Relaxed crystal structures

NbMnFeAl (F-43m), relaxed in r2SCAN:
{"group": "F-43m", "cell": {"a": 6.145}, "sites": [["Al", "4a", 0, 0, 0], ["Nb", "4b", 0.5, 0.5, 0.5], ["Mn", "4c", 0.25, 0.25, 0.25], ["Fe", "4d", 0.75, 0.75, 0.75]]}

TaNb3Mn8AlSn3 (Pm-3m), relaxed in r2SCAN:
{"group": "Pm-3m", "cell": {"a": 6.369}, "sites": [["Ta", "1a", 0, 0, 0], ["Nb", "3c", 0, 0.5, 0.5], ["Al", "1b", 0.5, 0.5, 0.5], ["Sn", "3d", 0.5, 0, 0], ["Mn", "8g", 0.2552, 0.2552, 0.2552]]}

NbFeCoGa (F-43m), relaxed in r2SCAN:
{"group": "F-43m", "cell": {"a": 5.953}, "sites": [["Ga", "4a", 0, 0, 0], ["Nb", "4b", 0.5, 0.5, 0.5], ["Co", "4c", 0.25, 0.25, 0.25], ["Fe", "4d", 0.75, 0.75, 0.75]]}

TaNb7Mn16Sn8 (F-43m), relaxed in r2SCAN:
{"group": "F-43m", "cell": {"a": 12.922}, "sites": [["Sn", "4a", 0, 0, 0], ["Nb", "4b", 0.5, 0.5, 0.5], ["Ta", "4c", 0.25, 0.25, 0.25], ["Sn", "4d", 0.75, 0.75, 0.75], ["Nb", "24g", -0.0035, 0.25, 0.25], ["Sn", "24f", 0.2573, 0, 0], ["Mn", "16e", 0.1315, 0.1315, 0.1315], ["Mn", "16e", 0.369, 0.369, 0.369], ["Mn", "16e", 0.6259, 0.6259, 0.6259], ["Mn", "16e", 0.8736, 0.8736, 0.8736]]}
